Relaxed structures from a DFT study of an ordered monolayer of the phosphonic acid C4H11O3P (R-PO(OH)2 → RPO3* + H2, R = butyl) on bare Co(0001)

They can include metastable forms, forms that only their symmetry keeps from distorting, and reference structures, such as a clean host or a free molecule. Many lattices were held, and may come from another functional. Learned potentials proposed many of the starting structures, and made any amorphous part.

A slab (4 C, 16 Co, 9 H, 3 O and 1 P atoms, net moment 27.2 μB), relaxed in rev-vdW-DF2 with the first 8 atoms held:
33
Lattice="2.4633 4.2666 0 -4.9267 0 0 0 0 36" pbc="T T F"
Co -2.463 1.422 1
Co 0 1.422 1
Co -1.232 3.555 1
Co 1.232 3.555 1
Co -3.695 0.711 3.001
Co -1.232 0.711 3.001
Co -2.463 2.844 3.001
Co 0 2.844 3.001
Co -2.464 1.387 5.027
Co -0.03 1.438 5.029
Co -1.232 3.554 4.987
Co 1.259 3.573 5.032
Co -3.8 0.718 6.905
Co -2.422 2.743 6.901
Co 0.06 2.927 6.913
Co -1.233 0.703 7.532
O -4.452 0.556 8.828
O -1.962 2.256 8.818
O 0.245 3.564 8.869
P -1.244 3.546 9.327
C -1.353 3.519 11.122
H -1.211 1.364 11.192
H -2.43 3.645 11.334
H -3.302 0.147 11.515
H 0.267 2.191 11.688
C -0.835 2.23 11.767
C -1.276 2.115 13.228
H -2.38 2.175 13.269
H 1.287 4.209 13.365
H -0.907 2.989 13.796
C -0.812 0.831 13.907
H 0.288 0.77 13.938
H -1.182 0.765 14.943

A slab (4 C, 16 Co, 9 H, 3 O and 1 P atoms, net moment 27.1 μB), relaxed in rev-vdW-DF2 with the first 8 atoms held:
33
Lattice="2.4633 4.2666 0 -4.9267 0 0 0 0 36" pbc="T T F"
Co -2.463 1.422 1
Co 0 1.422 1
Co -1.232 3.555 1
Co 1.232 3.555 1
Co -3.695 0.711 3.001
Co -1.232 0.711 3.001
Co -2.463 2.844 3.001
Co 0 2.844 3.001
Co -2.462 1.422 4.962
Co 0.029 1.444 5.04
Co -1.229 3.523 5.034
Co 1.199 3.573 5.039
Co -3.616 0.637 6.903
Co -1.202 0.815 6.91
Co -2.558 2.815 6.892
Co 0.003 2.838 7.512
O 1.718 2.974 8.796
O -0.981 4.251 8.82
O -0.735 1.274 8.857
P -2.461 4.246 9.312
H 0.545 3.167 11.144
C -2.445 4.125 11.106
H -1.8 3.253 11.317
H -4.396 0.748 11.511
H -1.952 0.591 11.648
C 1.098 3.923 11.731
H -3.123 2.548 13.232
C 1.201 3.476 13.191
H -0.727 2.465 13.309
H 1.768 4.228 13.769
C -0.15 3.23 13.855
H -0.76 4.148 13.877
H -0.029 2.881 14.892

A slab (4 C, 16 Co, 9 H, 3 O and 1 P atoms, net moment 27.2 μB), relaxed in rev-vdW-DF2 with the first 8 atoms held:
33
Lattice="2.4633 4.2666 0 -4.9267 0 0 0 0 36" pbc="T T F"
Co -2.463 1.422 1
Co 0 1.422 1
Co -1.232 3.555 1
Co 1.232 3.555 1
Co -3.695 0.711 3.001
Co -1.232 0.711 3.001
Co -2.463 2.844 3.001
Co 0 2.844 3.001
Co -2.492 1.443 5.027
Co 0.001 1.424 4.986
Co -1.233 3.525 5.03
Co 1.26 3.573 5.026
Co -3.737 0.619 6.909
Co -1.291 0.796 6.897
Co 0.105 2.86 6.903
Co -2.461 2.849 7.519
O -1.485 1.439 8.807
O 0.755 2.694 8.832
O -4.206 0.128 8.854
P -0.009 1.425 9.318
C -0.085 1.483 11.112
H -1.862 0.254 11.195
H -0.536 2.464 11.342
H -3.977 1.502 11.498
H 2.085 3.66 11.612
C -0.907 0.356 11.744
C -1.171 0.626 13.227
H -1.686 1.601 13.322
H -0.525 3.704 13.434
H -0.207 0.742 13.754
H 0.962 2.831 13.861
C 0.462 3.812 13.913
H 0.296 4.049 14.975

A slab (4 C, 20 Co, 9 H, 3 O and 1 P atoms, net moment 33.1 μB), relaxed in rev-vdW-DF2 with the first 10 atoms held:
37
Lattice="-6.1583 -2.1333 0 0 -4.2666 0 0 0 36" pbc="T T F"
Co -3.695 -4.978 1
Co -4.927 -2.844 1
Co -2.463 -2.844 1
Co 0 -2.844 1
Co -1.232 -0.711 1
Co -4.927 -5.689 3.001
Co -3.695 -3.555 3.001
Co -1.232 -3.555 3.001
Co -2.463 -1.422 3.001
Co 0 -1.422 3.001
Co -6.147 -4.971 5.026
Co -3.706 -4.976 5.013
Co -2.468 -2.852 5.012
Co -1.218 -0.72 5.024
Co -4.93 -2.849 5.078
Co -1.223 -3.56 6.927
Co -2.467 -1.432 6.923
Co -4.923 -5.662 7.007
Co -3.64 -3.565 6.991
Co -0.047 -1.424 7.05
O -4.862 -5.676 8.91
O -3.53 -3.51 8.889
O -0.049 -1.368 8.979
P -4.854 -2.867 9.423
H -3.145 -1.339 11.115
C -4.714 -2.839 11.22
H -2.555 -2.987 11.294
H -4.878 -3.862 11.6
C -3.34 -2.292 11.643
H -5.539 -2.21 11.6
H -1.621 -0.59 13.031
H -1.039 -2.257 13.233
C -3.211 -2.077 13.152
H -3.991 -5.635 13.492
C -1.829 -1.548 13.536
H -3.41 -3.027 13.681
H -1.738 -1.386 14.621

A slab (4 C, 20 Co, 9 H, 3 O and 1 P atoms, net moment 33.2 μB), relaxed in rev-vdW-DF2 with the first 10 atoms held:
37
Lattice="-6.1583 -2.1333 0 0 -4.2666 0 0 0 36" pbc="T T F"
Co -3.695 -4.978 1
Co -4.927 -2.844 1
Co -2.463 -2.844 1
Co 0 -2.844 1
Co -1.232 -0.711 1
Co -4.927 -5.689 3.001
Co -3.695 -3.555 3.001
Co -1.232 -3.555 3.001
Co -2.463 -1.422 3.001
Co 0 -1.422 3.001
Co -2.48 -2.847 5.045
Co 0 -2.84 4.991
Co -1.225 -0.718 5.003
Co -3.68 -4.956 5.061
Co -4.904 -2.847 5.051
Co -4.99 -5.655 6.919
Co -1.236 -3.593 6.912
Co -0.011 -1.415 6.942
Co -2.416 -1.452 6.97
Co -3.699 -3.535 7.206
O -4.622 -4.697 8.576
O -2.926 -2.294 8.641
P -3.914 -1.45 9.624
H -2.16 -4.148 10.018
O -4.911 -2.291 10.328
C -2.793 -4.777 10.667
H -1.248 -2.01 10.926
H -3.436 -4.1 11.255
C -1.918 -1.401 11.56
H -0.521 -4.076 11.924
H -2.553 -2.1 12.133
C -1.071 -0.557 12.515
H -5.541 -4.052 12.63
H -1.742 -4.274 13.201
C -0.066 -1.386 13.312
H -0.563 -2.136 13.949
H -5.612 -2.874 13.963

A slab (4 C, 20 Co, 9 H, 3 O and 1 P atoms, net moment 33.1 μB), relaxed in rev-vdW-DF2 with the first 10 atoms held:
37
Lattice="-6.1583 -2.1333 0 0 -4.2666 0 0 0 36" pbc="T T F"
Co -3.695 -4.978 1
Co -4.927 -2.844 1
Co -2.463 -2.844 1
Co 0 -2.844 1
Co -1.232 -0.711 1
Co -4.927 -5.689 3.001
Co -3.695 -3.555 3.001
Co -1.232 -3.555 3.001
Co -2.463 -1.422 3.001
Co 0 -1.422 3.001
Co -6.143 -4.986 5.025
Co -4.911 -2.838 5.038
Co -2.474 -2.842 5.025
Co -1.235 -0.717 5.014
Co -3.696 -4.987 5.053
Co -6.147 -3.552 6.929
Co -1.234 -3.554 6.925
Co -4.972 -5.686 7.041
Co -3.69 -3.584 7.005
Co -2.408 -1.421 6.989
O -3.637 -3.568 8.902
O -2.305 -1.468 8.889
O -4.982 -5.742 8.969
P -3.631 -2.111 9.416
H -1.941 -3.655 11.085
C -3.5 -2.148 11.212
H -1.342 -2.015 11.288
H -3.657 -5.394 11.599
H -4.33 -2.774 11.586
C -2.131 -2.71 11.628
H -0.404 -0.156 12.972
C -2.002 -2.949 13.132
H -5.99 -4.894 13.23
H -2.781 -3.664 13.459
C -0.619 -3.482 13.507
H -2.203 -2.008 13.676
H -0.534 -3.679 14.586

A slab (4 C, 24 Co, 9 H, 3 O and 1 P atoms, net moment 40.1 μB), relaxed in rev-vdW-DF2 with the first 12 atoms held:
41
Lattice="-1.2317 6.3999 0 -4.9267 0 0 0 0 36" pbc="T T F"
Co -4.927 1.422 1
Co -2.463 1.422 1
Co -3.695 3.555 1
Co -1.232 3.555 1
Co -4.927 5.689 1
Co -2.463 5.689 1
Co -3.695 0.711 3.001
Co -1.232 0.711 3.001
Co -4.927 2.844 3.001
Co -2.463 2.844 3.001
Co -3.695 4.978 3.001
Co -1.232 4.978 3.001
Co -2.45 1.43 5.048
Co -1.226 3.554 5.013
Co -4.905 5.699 5.007
Co -2.474 5.701 5.035
Co -4.926 1.432 5.052
Co -3.687 3.559 5.052
Co -1.2 5.006 6.891
Co -3.67 0.736 6.961
Co -1.198 0.694 7.04
Co -2.472 2.823 6.996
Co -4.913 2.853 6.995
Co -3.715 4.99 7.004
O -1.424 3.669 8.531
O -1.497 6.225 8.736
O -3.638 4.855 9.043
P -2.127 4.894 9.295
H -2.896 2.217 10.055
H -1.352 1.923 10.851
C -2.411 2.177 11.047
H -5.559 4.487 11.05
C -1.72 4.679 11.034
H -3.06 0.122 11.335
H -1.893 5.644 11.537
C -2.501 3.548 11.725
H -3.563 3.839 11.807
C -3.076 1.08 11.875
H -4.133 1.329 12.077
H -2.575 0.944 12.849
H -2.122 3.468 12.761

A slab (4 C, 24 Co, 9 H, 3 O and 1 P atoms, net moment 40 μB), relaxed in rev-vdW-DF2 with the first 12 atoms held:
41
Lattice="-1.2317 6.3999 0 -4.9267 0 0 0 0 36" pbc="T T F"
Co -4.927 1.422 1
Co -2.463 1.422 1
Co -3.695 3.555 1
Co -1.232 3.555 1
Co -4.927 5.689 1
Co -2.463 5.689 1
Co -3.695 0.711 3.001
Co -1.232 0.711 3.001
Co -4.927 2.844 3.001
Co -2.463 2.844 3.001
Co -3.695 4.978 3.001
Co -1.232 4.978 3.001
Co -4.931 1.424 5.039
Co -3.683 3.546 5.029
Co -4.919 5.698 4.988
Co -2.437 5.702 5.032
Co -2.446 1.442 5.066
Co -1.246 3.556 5.051
Co -3.717 0.73 6.939
Co -3.694 5.012 6.887
Co -4.946 2.827 6.954
Co -1.14 4.982 6.96
Co -1.248 0.716 7.056
Co -2.504 2.87 7.1
O -3.243 5.974 8.596
O -5.866 4.972 8.942
O -2.977 3.421 8.97
P -2.422 4.824 9.347
H -0.315 1.136 9.845
H -1.811 1.471 10.713
C -0.739 1.243 10.861
H -5.03 3.319 10.952
C -2.641 5.145 11.105
H -3.72 5.331 11.238
C -4.965 2.404 11.559
H -2.399 4.217 11.647
H -5.666 6.044 11.623
C -1.807 6.327 11.627
H -3.893 2.182 11.702
H -5.402 2.603 12.554
H -0.851 0.086 12.686

A slab (4 C, 24 Co, 9 H, 3 O and 1 P atoms, net moment 40 μB), relaxed in rev-vdW-DF2 with the first 12 atoms held:
41
Lattice="-1.2317 6.3999 0 -4.9267 0 0 0 0 36" pbc="T T F"
Co -4.927 1.422 1
Co -2.463 1.422 1
Co -3.695 3.555 1
Co -1.232 3.555 1
Co -4.927 5.689 1
Co -2.463 5.689 1
Co -3.695 0.711 3.001
Co -1.232 0.711 3.001
Co -4.927 2.844 3.001
Co -2.463 2.844 3.001
Co -3.695 4.978 3.001
Co -1.232 4.978 3.001
Co -4.915 1.414 5.028
Co -3.669 3.568 5.037
Co -1.224 3.564 4.994
Co -2.467 5.692 5.036
Co -2.477 1.424 5.052
Co -4.909 5.709 5.065
Co -4.927 2.879 6.895
Co -1.253 4.995 6.941
Co -1.252 0.693 6.954
Co -2.377 2.847 6.974
Co -3.736 0.736 7.095
Co -3.712 4.986 7.054
O -4.492 3.867 8.607
O -4.259 1.309 8.95
O -2.203 2.837 8.967
P -3.69 2.703 9.354
H -2.816 5.412 9.976
H -4.338 5.713 10.813
C -3.269 5.484 10.982
C -3.944 2.983 11.118
H -1.403 1.156 11.157
H -5.026 3.168 11.226
H -3.721 2.037 11.637
C -1.365 0.224 11.741
H -2.058 3.86 11.727
C -3.125 4.143 11.706
H -1.532 6.397 11.927
H -1.845 0.399 12.72
H -3.433 4.264 12.762
